Relaxed structures from a DFT study of Fe on Ga's site next to interstitial N in GaN (P63mc)

They can include metastable forms, forms that only their symmetry keeps from distorting, and reference structures, such as a clean host or a free molecule. Many lattices were held, and may come from another functional. Learned potentials proposed many of the starting structures, and made any amorphous part.

A supercell with the defect (1 Fe, 35 Ga and 37 N atoms, charge -1, net moment 3 μB), relaxed in r2SCAN:
73
Lattice="-7.9599 2.7574 5.1846 7.9599 -2.7574 5.1846 4.7759 8.2721 5.1846" pbc="T T T"
N -0.021 1.854 1.987
Ga -1.617 0.915 2.605
Ga 1.591 0.889 2.551
N -1.582 0.906 4.543
N 1.591 0.917 4.528
N 4.776 0.921 4.547
N 0.055 3.69 4.541
N 3.19 3.674 4.545
N 6.228 -1.83 4.55
N -3.029 3.678 4.554
Ga -0.002 1.845 5.148
Ga 4.69 -0.912 5.196
Ga -3.183 1.833 5.18
Ga 3.18 1.843 5.153
Ga 6.356 1.851 5.192
Ga -1.505 4.608 5.201
Ga 1.624 4.603 5.195
Ga 4.778 4.588 5.197
Ga 3.18 7.359 5.178
N 4.757 -0.908 7.146
N -3.184 1.84 7.134
N 6.367 1.84 7.14
N -0.016 1.86 7.084
N 3.192 1.852 7.09
N 1.602 4.592 7.15
N 4.777 4.586 7.148
N 7.964 4.581 7.143
N 0.005 7.346 7.137
N 6.361 7.344 7.139
N 3.173 7.357 7.135
N -4.755 4.608 7.175
N -1.574 4.601 7.153
Ga 1.585 0.867 7.642
Ga 4.785 6.443 7.748
Ga 7.94 6.441 7.744
Ga -1.586 0.928 7.786
Ga 4.762 0.926 7.797
Ga 7.965 0.938 7.787
Ga -3.163 3.664 7.788
Ga 0.012 3.666 7.78
Ga 3.191 3.662 7.778
Ga 6.371 3.678 7.784
Ga 9.556 3.681 7.786
Ga -4.766 6.448 7.793
Ga -1.587 6.441 7.783
Ga 1.595 6.432 7.785
Ga -0.006 9.188 7.807
N 0.906 0.677 9.533
N 2.308 0.654 9.545
N -0.012 3.678 9.739
N 3.206 3.663 9.736
N 6.376 3.683 9.736
N 9.537 3.674 9.735
N -1.593 6.429 9.732
N 1.602 6.392 9.736
N 4.747 6.425 9.711
N 7.924 6.425 9.709
N -3.264 9.124 9.726
N 0.079 9.109 9.73
Fe -1.596 10.078 10.233
Ga 6.339 7.335 10.323
Ga -0.198 1.88 10.437
Ga 3.396 1.873 10.443
Ga 1.603 4.564 10.377
Ga 4.787 4.61 10.368
Ga 7.962 4.605 10.371
Ga 0.013 7.327 10.377
Ga 3.175 7.346 10.371
N 1.601 4.595 12.324
N 4.78 4.591 12.316
N 6.36 7.296 12.267
N 3.182 7.359 12.323
Ga 4.768 6.434 12.983

A supercell with the defect (1 Fe, 35 Ga and 37 N atoms, charge -1, net moment 3 μB), relaxed in HSE06:
73
Lattice="-7.9599 2.7574 5.1846 7.9599 -2.7574 5.1846 4.7759 8.2721 5.1846" pbc="T T T"
N -0.021 1.853 1.987
Ga -1.616 0.912 2.605
Ga 1.592 0.893 2.56
N 6.23 -1.832 4.55
N -1.58 0.905 4.543
N 1.591 0.919 4.535
N 4.775 0.921 4.547
N 0.051 3.689 4.54
N 3.187 3.672 4.545
N -3.032 3.678 4.555
Ga -0.004 1.845 5.149
Ga 4.694 -0.914 5.194
Ga -3.183 1.83 5.177
Ga 3.182 1.844 5.154
Ga 6.355 1.852 5.19
Ga -1.509 4.607 5.199
Ga 1.621 4.601 5.192
Ga 4.776 4.59 5.192
Ga 3.179 7.354 5.174
N 4.759 -0.909 7.144
N -3.183 1.84 7.133
N 6.367 1.84 7.139
N -0.016 1.858 7.085
N 3.193 1.852 7.091
N 1.602 4.59 7.149
N 4.777 4.587 7.147
N 7.963 4.582 7.142
N 0.005 7.343 7.136
N 3.174 7.355 7.135
N -4.754 4.608 7.174
N -1.574 4.6 7.152
N 6.363 7.347 7.165
Ga 1.587 0.865 7.635
Ga 7.944 6.44 7.748
Ga -1.586 0.925 7.785
Ga 4.762 0.924 7.796
Ga 7.963 0.936 7.786
Ga -3.163 3.664 7.787
Ga 0.011 3.664 7.779
Ga 3.192 3.662 7.776
Ga 6.371 3.678 7.781
Ga 9.554 3.68 7.784
Ga -4.766 6.448 7.792
Ga -1.587 6.44 7.782
Ga 1.594 6.43 7.783
Ga 4.785 6.443 7.751
Ga -0.002 9.186 7.804
N 0.915 0.695 9.533
N 2.298 0.676 9.545
N -0.014 3.678 9.74
N 3.206 3.666 9.736
N 6.375 3.682 9.735
N 9.534 3.672 9.734
N -1.594 6.43 9.732
N 1.603 6.39 9.735
N 4.749 6.426 9.715
N 7.926 6.423 9.714
N -3.272 9.121 9.72
N 0.088 9.106 9.723
Ga 6.342 7.334 10.323
Fe -1.594 10.088 10.254
Ga -0.202 1.881 10.436
Ga 3.399 1.877 10.442
Ga 1.602 4.565 10.376
Ga 4.787 4.611 10.368
Ga 7.961 4.603 10.37
Ga 0.014 7.329 10.372
Ga 3.175 7.345 10.369
N 1.6 4.593 12.325
N 4.78 4.59 12.316
N 6.361 7.295 12.27
N 3.18 7.358 12.322
Ga 4.766 6.433 12.982

A supercell with the defect (1 Fe, 35 Ga and 37 N atoms, charge -1, net moment 3 μB), relaxed in PBEsol:
73
Lattice="-7.9599 2.7574 5.1846 7.9599 -2.7574 5.1846 4.7759 8.2721 5.1846" pbc="T T T"
N -0.021 1.854 1.986
Ga -1.618 0.915 2.605
Ga 1.591 0.892 2.551
N 6.229 -1.829 4.549
N -1.585 0.907 4.543
N 1.591 0.919 4.527
N 4.775 0.922 4.547
N 0.055 3.69 4.54
N 3.192 3.678 4.545
N -3.031 3.679 4.553
Ga -0.004 1.845 5.148
Ga 4.691 -0.912 5.195
Ga -3.189 1.834 5.179
Ga 3.181 1.845 5.154
Ga 6.357 1.849 5.191
Ga -1.507 4.608 5.2
Ga 1.624 4.604 5.194
Ga 4.783 4.592 5.195
Ga 3.185 7.359 5.176
N 4.755 -0.909 7.146
N -3.184 1.841 7.132
N 6.366 1.84 7.139
N -0.016 1.859 7.086
N 3.19 1.852 7.093
N 1.602 4.593 7.149
N 4.777 4.586 7.147
N 7.964 4.582 7.142
N 0.005 7.349 7.138
N 6.361 7.346 7.129
N 3.174 7.357 7.134
N -4.756 4.609 7.175
N -1.574 4.601 7.152
Ga 1.584 0.863 7.641
Ga 4.784 6.443 7.747
Ga 7.942 6.44 7.743
Ga -1.586 0.927 7.786
Ga 4.76 0.925 7.797
Ga 7.964 0.938 7.787
Ga -3.163 3.665 7.788
Ga 0.012 3.666 7.78
Ga 3.191 3.663 7.777
Ga 6.372 3.678 7.784
Ga 9.557 3.681 7.785
Ga -4.765 6.449 7.793
Ga -1.586 6.441 7.782
Ga 1.594 6.434 7.784
Ga -0.01 9.192 7.81
N 0.908 0.655 9.54
N 2.309 0.632 9.555
N -0.01 3.675 9.738
N 3.204 3.663 9.735
N 6.376 3.683 9.736
N 9.539 3.675 9.734
N -1.593 6.427 9.731
N 1.601 6.395 9.735
N 4.748 6.425 9.709
N 7.924 6.425 9.706
N -3.249 9.133 9.73
N 0.064 9.118 9.734
Ga 6.34 7.334 10.321
Fe -1.595 10.078 10.261
Ga -0.194 1.874 10.434
Ga 3.392 1.87 10.441
Ga 1.602 4.566 10.376
Ga 4.786 4.61 10.369
Ga 7.962 4.606 10.371
Ga 0.009 7.33 10.375
Ga 3.175 7.346 10.371
N 1.601 4.595 12.324
N 4.78 4.594 12.318
N 6.36 7.296 12.262
N 3.183 7.358 12.324
Ga 4.773 6.438 12.987

A supercell with the defect (1 Fe, 35 Ga and 37 N atoms, charge -1, net moment 3 μB), relaxed in RPBE:
73
Lattice="-7.9599 2.7574 5.1846 7.9599 -2.7574 5.1846 4.7759 8.2721 5.1846" pbc="T T T"
N -0.019 1.855 1.989
Ga 1.59 0.89 2.55
Ga -1.619 0.916 2.604
N -1.585 0.907 4.543
N 1.59 0.918 4.526
N 4.776 0.922 4.546
N 0.058 3.692 4.54
N 3.192 3.677 4.545
N 6.226 -1.827 4.551
N -3.026 3.68 4.555
Ga -0.005 1.847 5.144
Ga 4.687 -0.91 5.197
Ga -3.188 1.835 5.179
Ga 3.18 1.844 5.15
Ga 6.358 1.848 5.192
Ga -1.503 4.611 5.204
Ga 1.627 4.606 5.196
Ga 4.783 4.587 5.198
Ga 3.184 7.362 5.176
N 4.754 -0.907 7.147
N -3.183 1.84 7.133
N 6.365 1.839 7.14
N -0.017 1.862 7.082
N 3.191 1.854 7.089
N 4.777 4.585 7.149
N 7.964 4.58 7.144
N 0.005 7.35 7.138
N 6.361 7.344 7.131
N 3.173 7.359 7.134
N -4.758 4.608 7.177
N -1.574 4.602 7.155
N 1.603 4.595 7.151
Ga 1.584 0.866 7.63
Ga 4.783 6.442 7.745
Ga 7.943 6.44 7.741
Ga -1.584 0.929 7.788
Ga 4.758 0.927 7.799
Ga 7.964 0.94 7.787
Ga -3.163 3.664 7.787
Ga 0.014 3.666 7.781
Ga 3.19 3.662 7.778
Ga 6.372 3.678 7.786
Ga 9.558 3.682 7.787
Ga -1.587 6.443 7.783
Ga 1.594 6.435 7.785
Ga -4.766 6.45 7.793
Ga -0.011 9.193 7.812
N 2.314 0.634 9.543
N 0.902 0.656 9.531
N -0.008 3.675 9.738
N 3.203 3.661 9.735
N 6.376 3.684 9.738
N 9.538 3.676 9.736
N -1.592 6.426 9.732
N 1.602 6.392 9.736
N 4.744 6.425 9.707
N 7.923 6.425 9.704
N -3.256 9.125 9.731
N 0.071 9.11 9.736
Ga 6.337 7.333 10.316
Fe -1.595 10.072 10.258
Ga -0.192 1.877 10.437
Ga 3.391 1.871 10.444
Ga 1.603 4.564 10.377
Ga 4.785 4.61 10.369
Ga 7.963 4.607 10.372
Ga 0.011 7.324 10.377
Ga 3.174 7.347 10.372
N 1.601 4.596 12.324
N 4.78 4.594 12.317
N 6.36 7.293 12.257
N 3.184 7.36 12.324
Ga 4.772 6.438 12.988

A supercell with the defect (1 Fe, 77 Ga and 79 N atoms, charge -1, net moment 3 μB), relaxed in r2SCAN:
157
Lattice="11.1438 -2.7574 5.1846 -1.592 -8.2721 10.3692 6.3679 -5.5148 -10.3692" pbc="T T T"
N 7.957 -6.436 -8.412
Ga 6.362 -7.357 -7.782
N 6.373 -7.361 -5.836
N 9.557 -7.359 -5.829
N 12.743 -7.356 -5.836
N 4.836 -4.599 -5.825
Ga 6.37 -9.192 -5.182
Ga 4.79 -6.438 -5.182
Ga 7.956 -6.427 -5.214
Ga 11.156 -6.424 -5.213
N 9.552 -9.251 -3.28
N 7.949 -6.417 -3.282
N 11.161 -6.417 -3.282
N 6.367 -9.185 -3.234
N 12.735 -9.183 -3.227
N 15.918 -9.188 -3.228
N 4.777 -6.433 -3.232
N 3.202 -3.671 -3.218
N 6.377 -3.674 -3.225
Ga 9.555 -7.406 -2.721
Ga 4.778 -10.105 -2.587
Ga 7.954 -10.112 -2.568
Ga 11.15 -10.113 -2.565
Ga 14.323 -10.106 -2.583
Ga 6.381 -7.348 -2.577
Ga 12.728 -7.347 -2.574
Ga 15.926 -7.35 -2.591
Ga 4.787 -4.601 -2.585
Ga 7.968 -4.608 -2.596
N 8.854 -7.603 -0.826
N 10.255 -7.603 -0.829
N 6.354 -12.89 -0.638
N 7.879 -10.181 -0.644
N 11.228 -10.186 -0.642
N 4.749 -10.114 -0.638
N 14.355 -10.118 -0.636
N 3.128 -7.359 -0.644
N 6.221 -7.348 -0.633
N 12.888 -7.348 -0.631
N 4.762 -4.589 -0.631
N 7.945 -4.593 -0.635
N 11.168 -4.593 -0.636
N 3.179 -1.836 -0.635
Fe 9.553 -9.22 -0.132
Ga 7.953 -11.962 0
Ga 11.157 -11.969 0.002
Ga 14.33 -11.952 -0.002
Ga 4.775 -11.947 -0.005
Ga 6.362 -9.193 -0.007
Ga 12.743 -9.194 -0.006
Ga 4.688 -6.43 0.009
Ga 14.418 -6.425 0.012
Ga 3.174 -3.67 0.003
Ga 6.355 -3.665 0
Ga 9.557 -3.704 0.007
Ga 1.585 -0.924 0.006
Ga 7.755 -6.392 0.07
Ga 11.353 -6.392 0.07
N 4.778 -11.946 1.948
N 9.552 -14.708 1.952
N 7.959 -11.956 1.951
N 11.15 -11.96 1.955
N 14.328 -11.951 1.952
N 3.181 -9.189 1.955
N 6.362 -9.188 1.955
N 9.549 -9.199 1.96
N 12.737 -9.188 1.954
N 1.582 -6.435 1.952
N 4.757 -6.432 1.962
N 7.936 -6.418 1.991
N 11.164 -6.42 1.99
N 3.179 -3.677 1.954
N 6.366 -3.676 1.951
N 9.553 -3.681 1.96
Ga 6.372 -12.862 2.584
Ga 9.553 -12.861 2.583
Ga 12.736 -12.869 2.592
Ga 4.778 -10.108 2.59
Ga 7.976 -10.102 2.569
Ga 11.122 -10.103 2.567
Ga 14.322 -10.11 2.586
Ga 3.171 -7.353 2.598
Ga 6.348 -7.361 2.608
Ga 9.549 -7.382 2.554
Ga 12.753 -7.362 2.606
Ga 1.582 -4.597 2.583
Ga 4.775 -4.596 2.59
Ga 7.957 -4.585 2.614
Ga 11.147 -4.586 2.612
Ga 3.184 -1.838 2.59
Ga 6.371 -1.837 2.587
N 14.325 -15.628 4.546
N 6.386 -12.861 4.532
N 9.554 -12.86 4.531
N 12.727 -12.874 4.546
N 1.611 -10.1 4.55
N 4.78 -10.107 4.547
N 7.95 -10.114 4.543
N 11.127 -10.114 4.542
N 3.184 -7.346 4.548
N 9.543 -7.346 4.533
N 1.585 -4.601 4.529
N 4.787 -4.599 4.535
N 6.363 -7.353 4.556
N 12.731 -7.352 4.556
N 7.956 -4.588 4.56
N 11.136 -4.595 4.558
Ga 12.736 -14.708 5.188
Ga 14.314 -11.951 5.184
Ga 4.81 -11.944 5.189
Ga 7.969 -11.946 5.181
Ga 11.141 -11.946 5.181
Ga 3.196 -9.18 5.188
Ga 6.372 -9.193 5.187
Ga 9.539 -9.189 5.165
Ga 12.701 -9.195 5.182
Ga 1.592 -6.429 5.189
Ga 4.776 -6.43 5.193
Ga 7.959 -6.433 5.184
Ga 11.129 -6.438 5.176
Ga 3.184 -3.698 5.158
Ga 6.363 -3.67 5.195
Ga 9.547 -3.673 5.194
N 12.741 -14.705 7.137
N 7.966 -11.953 7.141
N 11.146 -11.948 7.139
N 3.188 -9.19 7.141
N 6.372 -9.196 7.141
N 9.547 -9.191 7.131
N 1.59 -6.442 7.134
N 4.78 -6.442 7.137
N 7.957 -6.432 7.139
N 11.136 -6.436 7.13
Ga 9.557 -12.88 7.772
Ga 12.738 -12.87 7.778
Ga 1.597 -10.106 7.782
Ga 4.779 -10.109 7.779
Ga 7.963 -10.116 7.777
Ga 11.136 -10.11 7.773
Ga 0.003 -7.351 7.783
Ga 6.368 -7.356 7.781
Ga 9.546 -7.355 7.776
Ga 3.185 -7.348 7.781
N 4.774 -10.108 9.731
N 7.969 -10.136 9.733
N 11.148 -10.105 9.727
N 3.184 -7.365 9.731
N 6.387 -7.384 9.731
N 9.556 -7.361 9.73
Ga 11.163 -11.934 10.371
Ga 3.182 -9.19 10.369
Ga 6.38 -9.208 10.369
Ga 9.552 -9.197 10.371
N 11.146 -11.949 12.324
N 6.373 -9.197 12.321
N 9.554 -9.191 12.324
Ga 7.963 -10.11 12.964
